Relaxed structures from a DFT study of an O vacancy near the interface of amorphous Al2O3 on amorphous InGa3Zn2O8

They can include metastable forms and reference structures, such as a clean host or a free molecule. Learned potentials proposed many of the starting structures, and made any amorphous part.

A periodic cell (Al52Ga30In10O157Zn20), relaxed in r2SCAN:
269
Lattice="11 0 0 0 11 0 0 0 25.3497" pbc="T T T"
O 7.824 9.351 0.233
Ga 8.41 3.863 0.271
O 0.299 9.921 0.301
In 2.45 3.87 0.476
Zn 7.276 0.221 0.615
Zn 3.63 0.663 0.672
O 5.595 7.161 0.737
Ga 9.564 9.115 0.935
Ga 5.528 5.205 0.973
Ga 3.429 7.3 0.998
O 8.907 5.497 1.121
O 5.777 3.168 1.224
O 3.667 5.433 1.159
O 1.506 7.707 1.196
In 10.968 6.185 1.257
Zn 10.611 2.931 1.565
O 0.244 1.087 1.722
O 3.019 2.255 1.685
O 3.286 10.096 1.722
Zn 1.454 9.635 1.9
O 6.166 0.293 2.213
O 8.951 10.542 2.151
O 0.793 4.402 2.264
O 9.843 7.798 2.319
Ga 5.982 2.055 2.631
O 5.976 5.492 2.811
Zn 8.278 6.383 2.769
O 3.905 7.799 2.774
Zn 8.758 3.597 3.002
Ga 10.288 0.364 3.132
O 7.239 7.967 3.132
Ga 5.593 7.27 3.341
Ga 3.846 9.844 3.442
Ga 2.786 1.983 3.453
In 7.274 9.989 3.474
O 0.38 9.824 3.577
O 7.396 2.412 3.747
O 0.909 6.682 3.828
O 4.63 2.521 3.886
Zn 4.736 4.56 3.897
Ga 10.693 8.063 3.947
Ga 1.226 4.763 4.032
O 2.864 0.321 4.139
O 8.733 5.119 4.194
O 10.024 1.802 4.29
Zn 2.757 7.102 4.305
O 5.399 9.709 4.406
O 1.729 2.917 4.583
O 3.063 5.179 4.653
O 8.612 10.67 4.945
O 2.911 8.879 5.028
Ga 8.288 1.531 5.143
Zn 1.585 10.332 5.124
O 5.109 7.181 5.165
Ga 5.385 2.439 5.608
O 5.902 4.219 5.606
O 10.036 8.003 5.631
Zn 10.705 2.867 5.833
O 0.485 4.684 5.792
O 6.599 1.143 6.006
Ga 4.568 8.816 5.974
In 7.849 4.92 6.103
Zn 4.825 5.815 6.421
O 8.726 2.84 6.467
In 2.395 3.888 6.528
Zn 10.739 6.322 6.578
In 9.126 9.586 6.693
O 0.55 10.291 6.694
O 3.974 2.426 6.772
O 4.5 10.432 6.978
O 7.085 9.182 7.213
Ga 6.281 10.822 7.304
O 0.939 2.452 7.44
O 9.164 5.706 7.429
O 1.327 7.038 7.467
O 3.623 5.085 7.738
O 6.32 5.985 7.661
Zn 1.508 0.584 7.761
O 4.205 8.04 7.791
Ga 0.852 8.734 7.768
O 8.88 0.27 8.074
Ga 4.427 1.922 8.477
In 8.042 2.219 8.465
O 10.111 8.845 8.471
O 6.121 1.165 8.639
Zn 2.888 6.697 8.697
Ga 3.853 9.784 8.679
In 6.181 7.824 8.758
O 3.141 0.731 8.914
O 2.018 9.533 8.897
Ga 5.471 4.83 8.965
O 7.131 3.979 9.14
Ga 0.369 2.741 9.212
Zn 8.758 5.143 9.211
O 9.648 3.225 9.514
O 5.472 9.695 9.639
O 0.251 0.882 9.725
O 4.508 3.3 9.678
O 1.624 3.963 9.805
Ga 9.593 10.937 9.781
Ga 9.504 7.914 9.926
O 4.857 6.3 9.964
O 7.781 7.318 9.971
O 10.07 6.228 10.33
Zn 1.896 0.047 10.376
Zn 6.297 0.231 10.539
O 8.198 1 10.553
O 2.114 6.945 10.613
Ga 3.081 3.363 10.829
O 9.807 9.483 10.99
In 0.755 5.42 11.152
O 2.992 9.82 11.323
O 2.453 1.773 11.53
In 9.131 2.595 11.645
Zn 7.85 6.311 11.729
Ga 4.446 6.377 11.765
Ga 2.205 8.302 11.895
O 5.325 1.034 12.035
O 10.991 3.535 11.981
O 3.527 4.691 12.046
O 8.234 4.472 12.151
O 6.092 6.904 12.412
Zn 3.68 0.187 12.515
O 10.295 1.091 12.821
Ga 1.076 1.572 12.804
Ga 9.865 9.119 12.848
O 3.507 7.486 12.973
O 8.519 7.844 12.956
O 0.644 8.342 12.995
O 0.626 5.658 13.275
Ga 6.187 1.874 13.387
O 1.975 0.086 13.502
Ga 6.759 8.249 13.534
O 8.033 2.123 13.614
O 5.995 3.688 13.651
Al 0.076 4.064 13.702
Zn 4.118 4.149 13.769
Al 7.833 4.098 13.832
O 6.593 10.047 13.765
O 1.311 2.861 14.066
Al 0.719 7.069 14.272
O 9.732 10.035 14.438
Ga 9.459 0.954 14.584
O 9.558 4.032 14.597
O 7.52 5.617 14.79
Al 3.766 7.517 14.814
O 4.231 5.721 15.014
O 5.532 1.373 15.102
O 5.795 7.631 15.086
O 3.4 9.32 15.082
Al 2.037 10.494 15.137
O 2.115 6.808 15.258
O 10.36 7.295 15.336
Al 6.504 10.858 15.3
O 3.324 3.444 15.502
Al 5.903 5.807 15.623
Al 8.798 6.508 15.733
Al 1.493 2.527 15.84
O 8.092 0.385 15.91
O 10.574 1.912 15.89
Al 2.58 5.147 15.879
O 2.34 0.974 16.037
Al 9.988 9.012 15.953
O 0.719 9.674 16.039
O 0.886 4.297 16.091
O 8.301 8.233 16.088
Al 4.83 2.709 16.162
Al 9.886 3.583 16.393
O 5.868 4.137 16.47
O 5.783 9.827 16.509
Al 6.63 8.235 16.738
Al 4.117 9.387 16.723
O 9.051 5.195 16.931
O 8.167 2.882 16.952
O 4.122 7.675 17.007
O 6.745 6.392 17.175
Al 7.385 4.428 17.363
Al 8.059 1.222 17.48
O 2.719 5.333 17.62
O 2.97 10.22 17.647
O 4.409 1.962 17.664
O 1.642 2.55 17.8
Al 1.218 9.641 17.772
Al 2.78 1.045 17.922
O 10.279 9.131 18.101
O 10.399 3.476 18.216
Al 1.273 4.364 18.241
Al 2.97 7.004 18.158
O 1.501 7.977 18.235
O 6.633 0.632 18.342
O 9.458 0.828 18.49
O 6.938 8.562 18.465
O 0.989 0.216 18.6
Al 0.023 1.819 18.556
O 0.212 5.755 18.569
Al 7.343 6.855 18.932
Al 9.563 5.076 18.953
Al 10.849 7.453 18.951
O 7.596 4.799 19.083
O 9.088 6.886 19.083
Al 5.237 1.576 19.221
Al 6.479 10.083 19.394
Al 9.557 10.259 19.351
O 3.506 0.953 19.674
O 4.826 9.375 19.667
O 3.569 6.828 19.788
O 1.967 4.272 20.031
O 6.059 2.932 20.143
O 6.067 6.471 20.11
O 8.062 10.088 20.237
O 0.562 1.904 20.271
Al 1.08 0.159 20.49
Al 6.235 4.723 20.529
O 5.821 0.485 20.646
O 2.205 9.756 20.601
O 9.869 4.725 20.68
O 0.281 7.513 20.674
Al 5.005 7.855 20.657
Al 3.878 10.492 20.688
Al 3.029 5.502 20.798
O 10.535 10.329 20.785
Al 1.407 3.067 21.219
O 4.456 4.616 21.395
Al 6.662 1.846 21.5
Al 0.141 5.843 21.534
Al 1.825 8.16 21.538
O 6.336 8.624 21.646
O 1.901 6.263 21.919
O 3.687 8.216 21.902
Al 7.713 9.592 21.907
O 8.342 2.351 21.992
O 7.274 4.883 22.036
Al 8.957 4.215 22.14
O 2.776 2.468 22.238
O 1.107 0.401 22.289
O 0.516 4.006 22.383
O 4.009 10.957 22.502
Al 10.723 10.184 22.606
Al 4.207 3.415 22.684
O 9.192 9.064 22.737
O 9.892 6.044 22.788
O 7.213 0.114 22.895
O 5.715 2.484 22.872
Al 2.569 0.856 23.049
O 0.909 8.831 23.046
Al 8.554 1.391 23.501
Al 6.657 5.743 23.465
O 5.088 6.383 23.453
Al 4.281 7.898 23.499
Al 5.475 10.785 23.514
Al 9.325 7.477 23.563
O 10.047 0.49 23.89
O 9.32 3.772 23.931
O 7.656 7.094 24.049
Al 0.085 4.029 24.053
O 5.443 9.136 24.17
O 4.075 3.458 24.451
O 2.951 8.004 24.648
O 2.17 0.617 24.713
Al 5.768 2.64 24.783
O 6.688 4.541 24.838
Al 1.122 8.387 24.789
O 5.276 0.84 24.934
O 7.649 1.945 24.961
O 0.965 5.216 24.99
O 10.328 7.736 25.006
O 0.537 2.649 25.085
Al 6.633 8.157 25.068
Al 0.448 0.783 25.243

A periodic cell (Al52Ga30In10O157Zn20, charge +2), relaxed in r2SCAN:
269
Lattice="11 0 0 0 11 0 0 0 25.3497" pbc="T T T"
O 7.839 9.298 0.219
O 0.266 9.977 0.304
In 2.382 3.875 0.38
Zn 7.23 0.112 0.646
Zn 3.563 0.742 0.679
Ga 5.525 5.139 0.902
O 5.959 7.038 0.939
Ga 3.271 7.28 1.032
Ga 9.541 9.098 1.022
O 5.754 3.127 1.133
O 3.681 5.446 1.089
O 1.478 7.823 1.281
O 9.037 4.197 1.437
In 0.044 6.259 1.45
O 0.015 1.193 1.635
O 2.928 2.333 1.685
Zn 10.696 3.068 1.696
O 3.308 10.162 1.715
Zn 1.461 9.844 1.851
O 6.15 0.335 2.227
O 8.906 10.516 2.185
O 0.742 4.515 2.425
O 9.862 7.746 2.428
Ga 5.984 2.098 2.613
O 4.018 7.81 2.652
O 6.086 5.308 2.786
Ga 5.752 7.202 2.973
Ga 10.217 0.421 3.144
Zn 7.977 4.381 3.125
O 7.281 8.102 3.29
Ga 3.865 9.936 3.434
Ga 2.802 2.093 3.474
O 0.421 9.953 3.55
O 7.466 2.551 3.595
In 7.235 10.129 3.587
O 4.651 2.573 3.867
O 1.066 6.77 3.876
Ga 10.93 8.186 3.922
Zn 4.779 4.621 3.984
O 2.863 0.415 4.104
O 10.092 1.898 4.247
Ga 1.285 4.841 4.16
Zn 2.974 7.134 4.272
Zn 8.5 7.122 4.289
O 5.374 9.871 4.457
O 1.759 2.978 4.647
O 8.589 5.316 4.647
O 3.113 5.203 4.718
O 2.923 8.96 4.932
O 8.691 10.813 4.926
Ga 8.336 1.712 5.043
O 5.077 7.214 4.99
Zn 1.636 10.454 5.144
O 9.88 8.018 5.442
Ga 5.348 2.468 5.622
O 5.889 4.228 5.666
Zn 10.745 2.883 5.841
O 6.625 1.2 5.875
O 0.514 4.719 5.882
Ga 4.576 8.845 5.916
Zn 4.796 5.943 6.36
O 8.775 2.848 6.491
In 2.409 3.88 6.628
In 7.745 4.871 6.553
O 0.527 10.262 6.646
Zn 10.748 6.316 6.698
In 9.205 9.703 6.688
O 3.967 2.417 6.805
O 4.494 10.474 6.943
O 7.138 9.266 7.141
Ga 6.275 10.874 7.163
O 1.403 7.064 7.39
O 0.942 2.431 7.479
O 9.21 5.823 7.618
O 6.27 6.128 7.621
O 3.687 5.119 7.742
O 4.213 8.089 7.738
Zn 1.474 0.552 7.836
Ga 0.896 8.731 7.764
O 9.023 0.278 8.134
O 10.137 8.726 8.369
Ga 4.487 1.937 8.505
In 8.089 2.166 8.465
O 6.173 1.151 8.571
O 7.136 4.029 8.747
Zn 2.936 6.74 8.71
Ga 3.874 9.845 8.65
In 6.207 7.908 8.756
O 2.018 9.647 8.829
Ga 5.413 4.888 8.884
O 3.199 0.764 8.96
Ga 0.379 2.755 9.257
Zn 8.843 5.104 9.353
O 9.637 3.223 9.541
O 5.465 9.709 9.639
O 4.575 3.328 9.693
O 0.29 0.913 9.791
O 1.657 3.98 9.791
O 4.85 6.338 9.946
Ga 9.512 7.899 9.869
Ga 9.63 10.976 9.872
O 7.78 7.355 9.973
Zn 1.966 0.114 10.429
Zn 6.304 0.217 10.537
O 10.054 6.254 10.468
O 8.19 1.014 10.565
O 2.079 6.997 10.561
Ga 3.118 3.371 10.827
O 9.845 9.464 10.953
In 0.801 5.436 11.169
O 3.014 9.812 11.311
O 2.482 1.804 11.565
In 9.141 2.58 11.689
Zn 7.895 6.339 11.74
Ga 4.48 6.38 11.763
Ga 2.211 8.307 11.891
O 5.327 1.02 12.022
O 10.999 3.543 11.958
O 3.523 4.715 12.034
O 8.195 4.452 12.111
O 6.115 6.894 12.41
Zn 3.712 0.14 12.553
O 10.305 1.088 12.818
Ga 1.092 1.567 12.821
Ga 9.879 9.099 12.822
O 3.506 7.471 12.959
O 8.519 7.851 12.957
O 0.653 8.334 12.995
O 0.649 5.644 13.281
Ga 6.177 1.864 13.383
O 1.977 0.068 13.495
Ga 6.755 8.244 13.536
O 8.025 2.114 13.616
O 5.978 3.677 13.637
Al 0.06 4.06 13.682
Zn 4.1 4.144 13.761
Al 7.811 4.094 13.814
O 6.559 10.038 13.759
O 1.279 2.859 14.084
Al 0.719 7.058 14.273
O 9.72 10.027 14.406
Ga 9.444 0.941 14.585
O 9.546 4.034 14.581
O 7.502 5.599 14.786
Al 3.755 7.495 14.805
O 4.218 5.703 15.01
O 5.514 1.36 15.092
O 5.782 7.614 15.081
O 3.37 9.298 15.07
Al 1.999 10.464 15.134
O 2.106 6.791 15.267
O 10.342 7.274 15.314
Al 6.481 10.845 15.297
O 3.298 3.428 15.498
Al 5.887 5.785 15.623
Al 8.787 6.481 15.726
O 8.077 0.353 15.909
O 10.547 1.896 15.893
Al 1.458 2.504 15.853
Al 2.567 5.128 15.884
Al 9.956 8.989 15.904
O 2.294 0.944 16.037
O 0.677 9.645 16.046
O 0.861 4.275 16.146
O 8.284 8.212 16.075
Al 4.804 2.69 16.152
Al 9.872 3.57 16.396
O 5.848 4.114 16.472
O 5.756 9.816 16.507
Al 6.605 8.218 16.718
Al 4.087 9.369 16.706
O 8.154 2.854 16.937
O 9.04 5.176 16.934
O 4.116 7.659 17.003
O 6.736 6.369 17.176
Al 7.376 4.398 17.35
Al 8.049 1.198 17.474
O 4.364 1.918 17.639
O 2.705 5.317 17.625
O 2.933 10.176 17.646
O 1.604 2.512 17.814
Al 1.171 9.597 17.784
Al 2.732 1 17.912
Al 2.96 6.99 18.15
Al 1.257 4.337 18.23
O 10.265 9.09 18.16
O 6.614 0.615 18.35
O 10.356 3.446 18.25
O 1.476 7.936 18.255
O 6.935 8.551 18.442
O 9.423 0.79 18.517
O 0.964 0.183 18.617
Al 10.993 1.789 18.579
O 0.195 5.708 18.651
Al 7.33 6.849 18.909
Al 9.542 5.036 18.992
Al 10.83 7.421 18.991
O 7.581 4.725 19.086
O 9.063 6.838 19.12
Al 5.179 1.531 19.182
Al 6.464 10.06 19.361
Al 9.519 10.217 19.376
O 3.473 0.901 19.664
O 4.843 9.328 19.714
O 3.573 6.813 19.777
O 1.989 4.226 20.013
O 5.968 2.899 20.122
O 6.058 6.44 20.079
O 0.53 1.873 20.3
O 8.014 10.015 20.272
Al 1.064 0.119 20.496
Al 6.198 4.694 20.459
O 5.76 0.437 20.643
O 2.196 9.708 20.628
O 0.248 7.472 20.725
Al 4.988 7.803 20.671
Al 3.867 10.458 20.695
O 9.812 4.71 20.773
Al 3.024 5.479 20.762
O 10.508 10.304 20.804
Al 1.423 3.035 21.209
Al 6.54 1.806 21.45
O 4.46 4.641 21.418
Al 0.188 5.788 21.567
Al 1.817 8.117 21.561
O 6.321 8.456 21.754
O 8.246 2.18 21.932
O 1.943 6.251 21.902
O 3.689 8.154 21.941
Al 7.691 9.453 21.922
Al 8.807 3.937 21.997
O 7.23 4.801 21.977
O 2.801 2.393 22.176
O 1.103 0.344 22.302
O 0.641 4.034 22.39
O 3.987 10.883 22.545
Al 4.173 3.39 22.636
Al 10.721 10.141 22.604
O 9.2 8.995 22.75
O 5.671 2.437 22.862
O 7.16 10.951 22.943
Al 2.555 0.83 23.051
O 10.262 6.046 23.061
O 0.88 8.791 23.091
Al 8.461 1.171 23.425
Al 6.671 5.726 23.387
Al 4.257 7.859 23.544
Al 9.432 7.45 23.617
Al 5.434 10.667 23.561
O 9.259 3.806 23.749
O 5.132 6.387 23.68
O 10.016 0.462 23.841
Al 10.986 4.349 23.973
O 7.754 6.985 24.034
O 5.425 9.048 24.279
O 4.011 3.429 24.406
O 2.1 0.75 24.726
Al 5.632 2.56 24.732
O 6.647 4.49 24.734
O 2.91 7.978 24.684
Al 1.079 8.421 24.84
O 5.238 0.785 24.94
O 7.664 1.856 24.908
O 0.407 2.829 25.04
O 0.936 5.333 25.127
Al 6.699 8.051 25.053
Al 0.345 0.922 25.179
O 10.295 7.726 25.152
Ga 8.232 3.636 25.268

A periodic cell (Al52Ga30In10O157Zn20), relaxed in r2SCAN:
269
Lattice="11 0 0 0 11 0 0 0 25.3497" pbc="T T T"
O 7.831 9.355 0.23
Ga 8.412 3.872 0.284
O 0.297 9.925 0.308
In 2.452 3.874 0.486
Zn 7.304 0.227 0.635
Zn 3.63 0.662 0.676
O 5.595 7.168 0.737
Ga 9.567 9.116 0.938
Ga 5.528 5.21 0.978
Ga 3.434 7.309 0.998
O 8.915 5.505 1.126
O 5.783 3.171 1.233
O 3.668 5.44 1.16
O 1.51 7.714 1.194
In 10.976 6.19 1.262
Zn 10.61 2.933 1.575
O 0.242 1.088 1.73
O 3.02 2.253 1.688
O 3.287 10.093 1.722
Zn 1.454 9.638 1.906
O 6.171 0.293 2.217
O 8.949 10.548 2.153
O 0.799 4.401 2.263
O 9.847 7.801 2.32
Ga 5.983 2.054 2.637
O 5.978 5.496 2.814
Zn 8.28 6.379 2.778
O 3.907 7.8 2.778
Zn 8.762 3.591 3.021
Ga 10.285 0.366 3.142
O 7.243 7.968 3.133
Ga 5.596 7.274 3.348
Ga 3.846 9.838 3.443
Ga 2.79 1.982 3.457
In 7.276 9.989 3.484
O 0.379 9.826 3.581
O 7.394 2.409 3.758
O 0.909 6.68 3.82
O 4.631 2.521 3.889
Zn 4.744 4.561 3.906
Ga 10.694 8.062 3.95
Ga 1.229 4.761 4.033
O 2.867 0.318 4.138
O 8.729 5.117 4.207
O 10.02 1.811 4.294
Zn 2.756 7.1 4.309
O 5.4 9.7 4.405
O 1.731 2.915 4.584
O 3.064 5.178 4.654
O 8.624 10.669 4.949
O 2.913 8.877 5.031
Zn 1.588 10.331 5.126
Ga 8.287 1.528 5.156
O 5.112 7.177 5.17
Ga 5.387 2.433 5.612
O 5.9 4.215 5.613
O 10.034 7.998 5.631
Zn 10.699 2.871 5.843
O 0.484 4.683 5.79
O 6.597 1.131 6.006
Ga 4.57 8.812 5.978
In 7.844 4.918 6.12
Zn 4.82 5.815 6.43
O 8.724 2.833 6.482
In 2.396 3.886 6.528
Zn 10.738 6.319 6.582
In 9.128 9.582 6.702
O 0.549 10.287 6.693
O 3.972 2.423 6.771
O 4.503 10.426 6.979
O 7.086 9.177 7.209
Ga 6.282 10.817 7.316
O 0.939 2.451 7.442
O 9.171 5.695 7.441
O 1.339 7.032 7.449
O 3.619 5.081 7.744
O 6.32 5.981 7.663
Zn 1.505 0.58 7.76
O 4.207 8.033 7.796
Ga 0.856 8.724 7.76
O 8.877 0.26 8.092
Ga 4.424 1.919 8.477
In 8.046 2.217 8.489
O 10.116 8.814 8.459
O 6.121 1.168 8.641
Zn 2.878 6.687 8.71
Ga 3.855 9.777 8.681
In 6.182 7.821 8.761
O 3.141 0.722 8.904
O 2.018 9.523 8.892
Ga 5.472 4.826 8.971
O 7.135 3.981 9.141
Ga 0.374 2.736 9.214
Zn 8.762 5.141 9.226
O 9.659 3.229 9.537
O 5.481 9.701 9.631
O 0.252 0.879 9.727
O 4.505 3.296 9.677
O 1.615 3.958 9.826
Ga 9.587 10.95 9.805
Ga 9.509 7.909 9.925
O 4.859 6.297 9.969
O 7.783 7.32 9.972
Zn 1.898 0.032 10.367
O 10.062 6.223 10.356
Zn 6.298 0.238 10.543
O 8.197 1.02 10.565
O 2.096 6.925 10.615
Ga 3.08 3.356 10.834
O 9.805 9.482 10.985
In 0.736 5.395 11.194
O 3.003 9.804 11.307
O 2.456 1.751 11.506
In 9.157 2.613 11.673
Zn 7.857 6.315 11.731
Ga 4.453 6.369 11.771
Ga 2.204 8.291 11.883
O 5.325 1.03 12.042
O 0.005 3.536 12.07
O 8.212 4.471 12.146
O 3.542 4.68 12.05
O 6.096 6.906 12.417
Zn 3.675 0.179 12.505
O 10.289 1.054 12.803
Ga 1.065 1.553 12.771
Ga 9.868 9.126 12.846
O 3.508 7.484 12.968
O 8.523 7.848 12.961
O 0.644 8.346 12.99
O 0.666 5.661 13.298
Ga 6.194 1.867 13.393
O 1.971 0.061 13.485
Ga 6.763 8.249 13.537
O 8.039 2.116 13.619
O 5.998 3.68 13.67
Al 0.165 4.073 13.845
Zn 4.119 4.134 13.773
Al 7.837 4.101 13.832
O 6.596 10.046 13.774
O 1.383 2.792 14.037
Al 0.73 7.084 14.275
O 9.73 10.033 14.443
Ga 9.46 0.951 14.576
O 9.547 4.031 14.596
O 7.517 5.619 14.796
Al 3.772 7.522 14.805
O 4.225 5.721 15.009
O 5.537 1.371 15.112
O 5.793 7.631 15.091
O 3.412 9.323 15.088
Al 2.043 10.49 15.126
O 2.123 6.84 15.272
O 10.366 7.3 15.336
Al 6.505 10.856 15.309
O 3.33 3.446 15.517
Al 5.898 5.809 15.625
Al 8.805 6.508 15.725
Al 1.527 2.525 15.812
O 8.095 0.387 15.916
O 10.579 1.918 15.88
O 0.861 4.314 15.865
Al 2.564 5.157 15.853
O 2.349 0.964 16.041
Al 9.99 9.013 15.952
O 0.725 9.675 16.037
O 8.305 8.23 16.093
Al 4.839 2.711 16.165
Al 9.868 3.582 16.38
O 5.867 4.143 16.479
O 5.787 9.824 16.52
Al 6.634 8.233 16.743
Al 4.12 9.38 16.731
O 9.056 5.203 16.934
O 8.168 2.89 16.963
O 4.126 7.668 17.021
O 6.743 6.392 17.183
Al 7.385 4.442 17.366
Al 8.059 1.227 17.481
O 2.666 5.325 17.602
O 4.412 1.966 17.668
O 2.979 10.217 17.659
O 1.649 2.591 17.764
Al 1.225 9.647 17.768
Al 2.786 1.047 17.914
O 10.285 9.144 18.107
O 10.426 3.496 18.193
Al 2.958 6.995 18.152
O 1.499 7.982 18.238
O 6.635 0.638 18.348
Al 1.295 4.36 18.342
O 9.464 0.84 18.487
Al 0.029 1.828 18.529
O 6.943 8.563 18.472
O 1.003 0.238 18.582
O 0.225 5.756 18.596
Al 7.347 6.858 18.936
Al 9.565 5.085 18.95
Al 10.852 7.464 18.957
O 7.604 4.805 19.088
O 9.095 6.892 19.082
Al 5.239 1.584 19.225
Al 6.48 10.086 19.395
Al 9.558 10.272 19.35
O 3.5 0.966 19.677
O 4.826 9.38 19.667
O 3.567 6.814 19.78
O 1.991 4.265 20.067
O 6.069 6.472 20.113
O 0.576 1.925 20.246
O 6.062 2.936 20.151
O 8.065 10.103 20.239
Al 1.091 0.177 20.479
Al 6.242 4.726 20.538
O 5.813 0.489 20.649
O 2.209 9.768 20.603
O 9.875 4.728 20.678
O 0.28 7.527 20.681
Al 5.008 7.859 20.652
Al 3.885 10.505 20.687
Al 3.042 5.515 20.828
O 10.545 10.348 20.779
Al 1.408 3.056 21.246
O 4.465 4.622 21.412
Al 6.665 1.844 21.508
Al 0.136 5.854 21.537
Al 1.825 8.174 21.541
O 6.341 8.63 21.639
O 1.894 6.271 21.927
O 3.688 8.208 21.897
Al 7.715 9.6 21.907
O 8.346 2.357 21.995
O 7.281 4.888 22.042
Al 8.964 4.222 22.145
O 1.108 0.431 22.278
O 2.784 2.473 22.255
O 0.506 4.003 22.392
O 4.01 10.957 22.506
Al 10.727 10.202 22.601
Al 4.216 3.419 22.698
O 9.197 9.074 22.732
O 9.885 6.05 22.785
O 7.212 0.124 22.891
O 5.721 2.486 22.88
O 0.917 8.855 23.047
Al 2.573 0.856 23.055
Al 8.558 1.402 23.507
Al 6.662 5.747 23.472
O 5.093 6.389 23.455
Al 4.285 7.903 23.498
Al 5.478 10.793 23.521
Al 9.326 7.487 23.563
O 10.052 0.498 23.889
O 9.319 3.775 23.94
Al 0.085 4.026 24.065
O 7.659 7.102 24.05
O 5.448 9.141 24.167
O 4.082 3.465 24.463
O 2.954 8.011 24.646
O 2.167 0.61 24.716
Al 5.771 2.64 24.795
O 6.692 4.547 24.847
Al 1.125 8.398 24.79
O 5.271 0.846 24.938
O 7.653 1.944 24.969
O 0.967 5.216 24.993
O 10.335 7.741 25.001
O 0.54 2.648 25.094
Al 6.636 8.164 25.071
Al 0.449 0.785 25.253
